Relaxed surfaces of Mn5Sn7 (I4mm)

Miller indices refer to the conventional cell with roughly a = 8.6 Å, c = 6.5 Å. A slab's termination, or an adsorbate's site, needn't be the most stable one. Unless it was free, the lattice is the bulk crystal's, which may come from another functional.

A (101) slab (20 Mn and 28 Sn atoms, net moment 44.6 μB), relaxed in r2SCAN with the first 16 atoms held:
48
Lattice="8.7675 0 0 0 10.9937 0 0 0 24.8592" pbc="T T F"
Mn 0 4.249 10.728
Mn 4.384 9.746 10.728
Sn 0 1.362 10.883
Sn 4.384 6.859 10.883
Mn 4.384 1.534 11.111
Mn 0 7.031 11.111
Sn 2.492 0.16 12.43
Sn 6.275 0.16 12.43
Sn 1.892 5.657 12.43
Sn 6.876 5.657 12.43
Sn 4.384 3.137 13.229
Sn 0 8.634 13.229
Sn 0 3.363 13.528
Sn 4.384 8.86 13.528
Mn 0 0.428 13.619
Mn 4.384 5.925 13.619
Sn 1.842 1.87 7.148
Sn 6.925 1.87 7.148
Sn 4.384 10.185 7.847
Sn 0 4.592 7.873
Sn 0 10.575 8.093
Sn 4.384 4.847 8.182
Mn 4.384 1.93 8.334
Mn 0 7.46 8.296
Mn 2.018 5.858 9.481
Mn 6.749 5.858 9.481
Mn 2.384 0.372 9.55
Mn 6.384 0.372 9.55
Sn 1.96 8.644 9.891
Sn 6.807 8.644 9.891
Sn 2.488 3.185 10.034
Sn 6.279 3.185 10.034
Mn 2.331 4.317 14.796
Mn 6.437 4.317 14.796
Mn 2.037 9.728 14.848
Mn 6.73 9.728 14.848
Sn 1.933 1.568 15.649
Sn 6.835 1.568 15.649
Sn 2.603 7.131 15.768
Sn 6.165 7.131 15.768
Mn 0 7.997 15.861
Mn 4.384 2.713 15.966
Mn 0 10.665 16.197
Sn 4.384 10.757 16.2
Sn 0 5.174 16.286
Mn 4.384 5.252 16.356
Sn 2.319 3.815 17.683
Sn 6.448 3.815 17.683

A (101) slab (10 Mn and 14 Sn atoms, net moment 22.4 μB), relaxed in r2SCAN with the first 12 atoms held:
24
Lattice="7.0308 0 0 1.5643 6.8546 0 0 0 23.5402" pbc="T T F"
Mn 5.273 1.663 9.529
Mn 2.794 4.771 9.529
Sn 7.665 2.925 10.147
Sn 4.557 6.822 10.147
Mn 5.273 4.205 10.728
Sn 7.53 6.005 10.883
Mn 3.098 2.471 11.111
Sn 5.352 1.848 12.43
Sn 2.993 4.806 12.43
Sn 1.845 1.471 13.229
Sn 5.966 4.758 13.528
Mn 8.261 6.588 13.619
Sn 4.457 0.19 7.188
Sn 1.177 4.303 7.188
Sn 5.028 4.01 7.878
Sn 0.369 0.294 8.125
Mn 2.777 2.214 8.287
Mn 6.704 2.392 14.873
Mn 3.823 6.004 14.873
Sn 4.613 0.5 15.732
Sn 1.514 4.386 15.732
Mn 2.243 1.789 15.879
Mn 0.205 0.163 16.194
Sn 4.476 3.569 16.247

A (111) slab (25 Mn and 35 Sn atoms, net moment 57.9 μB), relaxed in r2SCAN with the first 18 atoms held:
60
Lattice="10.9937 0 0 -4.0017 10.2395 0 0 0 24.251" pbc="T T F"
Sn -0.187 7.635 10.317
Sn 9.352 1.121 11.669
Mn 2.653 3.994 11.792
Mn 4.238 6.315 11.792
Sn 3.629 1.275 11.925
Sn 7.125 6.395 11.925
Mn 6.564 1.323 12.003
Mn 8.15 3.644 12.003
Sn -2.667 9.328 11.961
Mn 1.456 6.513 12.119
Sn -0.187 4.395 12.272
Sn 2.83 8.814 12.272
Sn 5.31 3.881 12.582
Sn -0.147 7.607 13.934
Mn 8.15 0.24 14.056
Mn 9.735 2.562 14.056
Sn 1.628 2.642 14.189
Sn 5.124 7.761 14.189
Sn -1.619 8.613 7.069
Mn 6.629 1.247 7.305
Mn 8.243 3.612 7.305
Mn 1.161 0.916 7.408
Sn 0.129 3.781 7.36
Sn 1.06 6.783 7.377
Sn 3.517 8.743 7.36
Mn 6.561 8.825 7.408
Sn 3.767 1.603 7.451
Sn 6.87 6.148 7.451
Mn 5.517 3.74 7.604
Sn 9.382 1.101 7.724
Sn 3.797 4.914 9.346
Mn -2.87 7.728 9.538
Mn -1.251 10.1 9.538
Sn -1.891 5.038 9.617
Sn 1.611 10.167 9.617
Sn 6.927 2.777 9.737
Mn 10.928 0.045 9.796
Mn 1.025 5.115 9.767
Mn 2.601 7.423 9.767
Sn 1.409 2.375 9.864
Sn 5.293 8.063 9.864
Sn 2.777 5.611 14.218
Mn -2.961 7.801 14.246
Mn -1.351 10.158 14.246
Mn 6.999 2.727 14.351
Sn 5.354 0.647 14.67
Sn 8.338 5.017 14.67
Sn 10.761 0.159 15.069
Sn 5.35 3.854 16.097
Mn -1.285 6.693 16.347
Mn 0.291 9 16.347
Sn -0.322 3.901 16.48
Mn 2.57 4.015 16.495
Mn 4.188 6.384 16.495
Mn -2.341 9.106 16.506
Sn 3.241 9.12 16.48
Sn 8.326 1.822 16.625
Sn 2.926 1.318 16.831
Sn 6.83 7.034 16.831
Sn 1.397 6.553 17.189

A (100) slab (15 Mn and 21 Sn atoms, net moment 34.2 μB), relaxed in r2SCAN with the first 12 atoms held:
36
Lattice="6.6327 0 0 0 8.7675 0 0 0 25.5396" pbc="T T F"
Sn 3.096 0 11.524
Sn 6.412 0 11.524
Mn 1.398 2.396 11.524
Mn 3.381 4.384 11.524
Sn 6.038 4.384 11.524
Mn 1.398 6.372 11.524
Sn 3.604 2.492 13.415
Sn 3.604 6.275 13.415
Mn 1.398 4.384 13.512
Mn 4.714 0 13.92
Sn 0.288 1.892 14.016
Sn 0.288 6.876 14.016
Sn 2.973 0 6.942
Mn 4.785 2.126 7.049
Sn 0.036 4.384 7.012
Mn 4.785 6.641 7.049
Mn 0.044 0 7.104
Sn 3.01 4.384 7.094
Sn 0.281 1.985 8.993
Sn 0.281 6.782 8.993
Mn 4.759 0 9.124
Sn 3.566 2.516 9.562
Mn 1.428 4.384 9.589
Sn 3.566 6.252 9.562
Mn 4.781 2.043 15.838
Mn 4.781 6.724 15.838
Sn 3.163 4.384 15.933
Mn 0.101 0 16.019
Sn 2.751 0 15.956
Sn 6.461 4.384 15.957
Mn 4.811 0 17.911
Sn 0.013 2.017 18.059
Sn 0.013 6.751 18.059
Sn 3.266 2.211 18.329
Mn 1.506 4.384 18.299
Sn 3.266 6.556 18.329

A (110) slab (20 Mn and 28 Sn atoms, net moment 47.2 μB), relaxed in r2SCAN:
48
Lattice="6.6327 0 0 0 12.3991 0 0 0 26.6791" pbc="T T F"
Sn 3.12 9.331 7.238
Sn 6.436 9.267 7.238
Sn 3.515 6.329 7.421
Sn 0.199 12.269 7.421
Mn 4.798 1.325 8.754
Mn 1.481 4.875 8.754
Mn 1.431 7.615 8.838
Mn 4.747 10.983 8.838
Sn 0.232 2.746 9.947
Sn 3.548 3.454 9.947
Sn 2.676 0.003 10.006
Sn 5.992 6.196 10.006
Mn 0.008 0.012 10.244
Mn 3.324 6.187 10.244
Sn 3.637 8.851 10.21
Sn 0.32 9.747 10.21
Mn 4.708 1.422 11.636
Mn 1.392 4.778 11.636
Mn 1.402 7.63 11.706
Mn 4.718 10.969 11.706
Sn 3.646 6.207 12.885
Sn 0.33 12.392 12.885
Sn 3.118 3.113 13.245
Sn 6.435 3.086 13.245
Sn 3.118 9.313 13.434
Sn 6.435 9.286 13.434
Sn 3.646 0.007 13.794
Sn 0.33 6.192 13.794
Mn 1.402 1.43 14.973
Mn 4.718 4.769 14.973
Mn 4.708 7.621 15.043
Mn 1.392 10.977 15.043
Mn 0.008 6.212 16.435
Mn 3.324 12.387 16.435
Sn 3.637 2.652 16.469
Sn 0.32 3.548 16.469
Sn 2.676 6.203 16.673
Sn 0.232 8.945 16.732
Sn 3.548 9.653 16.732
Sn 5.992 12.396 16.673
Mn 1.431 1.416 17.841
Mn 4.747 4.784 17.841
Mn 4.798 7.524 17.925
Mn 1.481 11.074 17.925
Sn 3.515 0.13 19.258
Sn 0.199 6.07 19.258
Sn 3.12 3.132 19.441
Sn 6.436 3.068 19.441

A (211) slab (20 Mn and 28 Sn atoms, net moment 45.4 μB), relaxed in r2SCAN with the first 19 atoms held:
48
Lattice="7.0308 0 0 2.3379 10.7422 0 0 0 27.3187" pbc="T T F"
Mn 7.611 4.315 11.651
Sn 7.69 7.204 11.972
Mn 9.034 9.63 11.965
Sn 6.895 1.751 12.434
Sn 4.183 7.926 12.482
Sn 2.837 2.824 12.672
Mn 4.482 10.713 12.731
Sn 5.331 4.629 13.428
Sn 6.874 9.919 13.891
Mn 2.004 8.008 14.261
Sn 1.273 5.212 14.36
Mn 7 0.047 14.505
Mn 4.482 9.091 15.026
Sn 2.223 1.238 15.347
Mn 3.568 3.664 15.341
Sn 3.766 6.527 15.809
Sn 5.747 1.96 15.857
Sn 6.74 7.6 16.048
Mn 6.047 4.747 16.106
Sn 6.067 0.176 6.953
Sn 2.739 6.458 7.586
Mn 3.534 9.253 7.584
Mn 1.575 1.203 7.746
Sn 4.203 2.277 8.156
Mn 6.053 10.271 8.329
Mn 5.045 4.846 8.543
Sn 5.349 7.585 8.795
Sn 7.308 3.25 9.026
Mn 7.57 5.986 9.318
Sn 8.315 8.799 9.27
Sn 3.775 10.586 10.106
Sn 2.946 5.116 10.409
Mn 5.074 3.217 10.874
Sn 4.403 0.465 10.981
Mn 5.42 6.023 11.081
Sn 2.214 9.355 16.744
Sn 1.412 3.94 17.391
Mn 3.572 2.015 17.599
Sn 5.195 9.979 17.803
Mn 3.943 4.754 17.952
Mn 6.04 3.142 18.45
Mn 7.467 8.469 18.709
Sn 6.211 6.034 18.782
Sn 2.672 6.868 19.018
Sn 5.313 0.54 19.332
Mn 2.946 9.631 19.406
Sn 1.338 1.65 19.465
Sn 3.866 3.005 20.325

A (112) slab (20 Mn and 28 Sn atoms, net moment 44.5 μB), relaxed in r2SCAN with the first 19 atoms held:
48
Lattice="7.0308 0 0 0 12.3991 0 0 0 25.4932" pbc="T T F"
Mn 7 0 10.646
Sn 6.895 2.675 10.842
Sn 6.895 9.724 10.842
Mn 5.132 4.794 11.158
Mn 5.132 7.605 11.158
Sn 2.837 3.1 11.856
Sn 2.837 9.299 11.856
Sn 2.223 0 12.104
Mn 0.58 4.794 12.484
Sn 2.972 6.2 12.505
Mn 0.58 7.605 12.484
Sn 5.747 0 12.989
Mn 5.436 6.2 13.57
Sn 5.331 3.524 13.767
Sn 5.331 8.875 13.767
Mn 3.568 1.406 14.082
Mn 3.568 10.993 14.082
Sn 1.273 3.1 14.78
Sn 1.273 9.299 14.78
Sn 1.726 0 7.104
Sn 1.364 3.475 7.913
Mn 1.94 6.2 7.865
Sn 1.364 8.924 7.913
Mn 6.631 1.409 8.27
Mn 6.631 10.99 8.27
Sn 4.536 6.2 8.803
Sn 4.321 3.149 8.892
Sn 4.321 9.251 8.892
Sn 4.51 0 9.371
Mn 2.143 1.405 9.598
Mn 2.143 10.994 9.598
Sn 0.309 6.2 10.047
Sn 0.724 6.2 15.051
Mn 6.033 1.481 15.486
Mn 6.033 10.918 15.486
Sn 1.334 0 15.7
Sn 3.926 6.2 15.892
Mn 3.92 0 16.311
Mn 5.892 4.31 16.415
Mn 5.892 8.089 16.415
Sn 3.714 2.576 16.899
Sn 3.714 9.823 16.899
Mn 1.975 4.683 17.12
Mn 1.975 7.716 17.12
Sn 0.396 2.512 17.863
Sn 0.396 9.887 17.863
Sn 5.865 0 18.175
Sn 6.922 6.2 18.211

A (001) slab (20 Mn and 28 Sn atoms, net moment 45.1 μB), relaxed in r2SCAN with the first 19 atoms held:
48
Lattice="8.7675 0 0 0 8.7675 0 0 0 26.2214" pbc="T T F"
Sn 4.384 0 10.83
Sn 0 4.384 10.83
Mn 0 0 11.116
Sn 1.892 1.892 11.339
Sn 6.876 1.892 11.339
Sn 1.892 6.876 11.339
Sn 6.876 6.876 11.339
Mn 4.384 2.396 12.449
Mn 2.396 4.384 12.449
Mn 6.372 4.384 12.449
Mn 4.384 6.372 12.449
Sn 0 0 13.773
Sn 4.384 0 14.147
Sn 0 4.384 14.147
Mn 4.384 4.384 14.432
Sn 2.492 2.492 14.655
Sn 6.275 2.492 14.655
Sn 2.492 6.275 14.655
Sn 6.275 6.275 14.655
Sn 0 0 7.113
Sn 4.384 0 7.696
Sn 0 4.384 7.696
Mn 4.384 4.384 7.785
Sn 2.486 2.486 8.099
Sn 6.281 2.486 8.099
Sn 2.486 6.281 8.099
Sn 6.281 6.281 8.099
Mn 1.953 0 9.142
Mn 6.815 0 9.142
Mn 0 1.953 9.142
Mn 0 6.815 9.142
Sn 4.384 4.384 10.481
Mn 2.035 0 15.844
Mn 6.732 0 15.844
Mn 0 2.035 15.844
Mn 0 6.732 15.844
Sn 4.384 4.384 16.949
Sn 4.384 0 17.541
Sn 0 4.384 17.541
Mn 0 0 17.57
Sn 1.765 1.765 18.323
Sn 7.003 1.765 18.323
Sn 1.765 7.003 18.323
Sn 7.003 7.003 18.323
Mn 4.384 2.445 18.852
Mn 2.445 4.384 18.852
Mn 6.323 4.384 18.852
Mn 4.384 6.323 18.852

A (312) slab (25 Mn and 35 Sn atoms, net moment 57.3 μB), relaxed in r2SCAN with the first 24 atoms held:
60
Lattice="7.0308 0 0 0.7736 17.0457 0 0 0 24.9155" pbc="T T F"
Sn 5.331 4.744 10.365
Mn 7 0.039 10.514
Mn 2.918 15.317 10.688
Mn 4.482 10.846 10.886
Sn 2.202 12.65 10.948
Sn 1.273 5.131 11.394
Sn 5.175 13.654 11.394
Sn 2.223 1.04 11.575
Mn 2.004 7.891 11.851
Sn 6.874 9.838 11.866
Mn 3.568 3.42 12.049
Sn 5.747 1.647 12.218
Sn 7.669 15.274 12.492
Mn 2.307 10.569 12.641
Mn 4.482 8.801 12.815
Mn 6.047 4.33 13.013
Sn 3.766 6.133 13.075
Sn 6.74 7.138 13.521
Sn 3.611 15.661 13.521
Sn 4.561 11.57 13.702
Mn 3.568 1.375 13.978
Sn 1.408 3.322 13.993
Mn 5.906 13.949 14.176
Sn 1.054 12.176 14.345
Sn 4.38 1.129 7.111
Sn 5.967 14.075 7.303
Sn 2.978 5.731 7.462
Mn 5.135 3.889 7.657
Mn 7.522 16.366 7.77
Sn 2.69 14.601 7.922
Sn 3.624 11.509 8.195
Mn 5.522 6.541 8.343
Sn 6.951 2.002 8.544
Mn 0.614 4.748 8.594
Mn 2.15 0.318 8.72
Sn 1.045 7.487 9.116
Sn 6.575 11.693 9.104
Sn 2.883 3.1 9.221
Sn 5.317 16.279 9.587
Mn 7.447 14.382 9.763
Mn 1.856 10.039 9.86
Sn 4.148 8.253 9.984
Sn 2.206 8.764 14.584
Mn 3.917 3.983 14.728
Mn 6.037 2.333 15.006
Mn 1.475 14.9 15.21
Sn 6.098 16.731 15.49
Sn 1.33 0.653 15.665
Sn 5.223 9.085 15.694
Sn 6.115 5.042 15.922
Mn 5.91 11.83 16.172
Sn 2.692 5.735 16.281
Mn 0.461 7.378 16.266
Sn 3.821 13.894 16.465
Sn 3.737 2.087 16.822
Mn 6.449 14.351 16.771
Mn 1.448 12.672 16.999
Mn 3.017 8.329 17.217
Sn 0.763 10.033 17.369
Sn 3.709 11.062 17.813

A (301) slab (20 Mn and 28 Sn atoms, net moment 44.7 μB), relaxed in r2SCAN with the first 21 atoms held:
48
Lattice="8.7675 0 0 4.3837 10.8721 0 0 0 24.922" pbc="T T F"
Sn 8.767 2.491 10.83
Sn 6.876 7.096 10.792
Sn 10.659 7.096 10.792
Mn 4.384 8.315 10.778
Sn 4.384 2.833 10.981
Mn 1.988 4.314 11.633
Mn 6.78 4.314 11.633
Sn 6.275 10.373 11.58
Sn 11.26 10.373 11.58
Sn 4.384 5.868 12.318
Mn 8.767 6.129 12.433
Mn 4.384 0.313 12.489
Sn 2.492 2.293 13.466
Sn 6.275 2.293 13.466
Mn 8.767 3.512 13.452
Sn 8.767 8.56 13.505
Sn 4.384 8.903 13.655
Sn 6.876 5.57 14.254
Sn 10.659 5.57 14.254
Mn 6.78 10.384 14.308
Mn 10.755 10.384 14.308
Mn 4.384 9.943 7.307
Sn 2.012 0.871 7.854
Sn 6.756 0.871 7.854
Sn 4.384 7.31 8.138
Mn 4.384 2.273 8.164
Sn 8.767 7.652 8.324
Sn 2.295 4.011 8.777
Sn 6.473 4.011 8.777
Mn 6.414 9.126 8.979
Mn 11.121 9.126 8.979
Sn 8.767 10.613 9.612
Mn 8.767 0.126 9.675
Mn 8.767 5.179 9.758
Mn 4.384 6.496 15.123
Sn 8.767 1.083 15.202
Mn 4.384 1.416 15.313
Mn 8.767 9.67 16.126
Sn 8.767 4.004 16.273
Sn 6.34 8.404 16.385
Sn 11.195 8.404 16.385
Sn 4.384 4.016 16.6
Mn 6.606 5.562 17.017
Mn 10.929 5.562 17.017
Sn 2.293 0.464 17.092
Sn 6.475 0.464 17.092
Mn 4.384 6.832 17.692
Sn 8.767 7.249 17.774

A (321) slab (25 Mn and 35 Sn atoms, net moment 57.5 μB), relaxed in r2SCAN with the first 21 atoms held:
60
Lattice="7.0308 0 0 -0.7907 15.8813 0 0 0 24.8714" pbc="T T F"
Sn 0.659 6.508 10.408
Mn 4.482 10.098 10.404
Mn 0.58 3.616 10.709
Sn 4.183 7.322 10.753
Sn 3.611 15.566 10.882
Sn -0.157 9.569 11.706
Sn 6.895 1.278 12.019
Sn 2.837 2.377 12.024
Mn 2.307 10.549 12.122
Mn 5.906 14.262 12.169
Sn 5.331 4.302 12.378
Mn 2.004 7.78 12.474
Sn 4.561 11.892 12.691
Mn 1.354 15.483 12.687
Mn 4.482 9.001 12.992
Sn 1.054 12.706 13.037
Sn 1.273 5.069 13.165
Sn 3.746 14.953 13.989
Sn 3.766 6.662 14.302
Sn -0.291 7.762 14.307
Mn 7 0.053 14.405
Sn 5.237 14.392 6.979
Sn 5.281 6.111 7.054
Sn 1.051 7.548 7.548
Mn 0.737 15.569 7.523
Sn 4.195 0.87 7.705
Mn 5.128 3.424 7.651
Sn 4.011 8.632 7.923
Mn 0.323 12.862 8.024
Mn 0.519 4.79 8.133
Sn 0.327 2 8.373
Mn 2.866 14.127 8.422
Sn -0.34 10.127 8.465
Sn 2.946 4.12 9.156
Sn 2.248 11.655 9.614
Sn 5.093 12.915 9.744
Mn 5.414 5.154 9.79
Mn 1.954 8.895 9.883
Sn 0.642 14.78 10.146
Mn 5.063 2.354 10.21
Mn 3.51 3.811 14.468
Sn 2.237 9.616 14.628
Mn 5.848 13.181 14.8
Mn 6.115 5.029 14.927
Sn 2.226 1.357 15.039
Mn 1.376 14.38 15.24
Sn 5.764 2.188 15.473
Sn 5.213 10.439 15.511
Sn 0.65 12.064 16.636
Sn 1.47 4.438 16.65
Mn 4.04 5.375 16.705
Mn 0.44 9.184 16.701
Sn 3.603 13.304 16.793
Mn 3.576 2.669 17.111
Sn -0.73 14.892 17.117
Mn 2.966 10.55 17.155
Sn 2.697 7.682 17.282
Sn 6.44 6.744 17.389
Mn 6.047 3.979 17.572
Sn 2.115 15.813 17.642
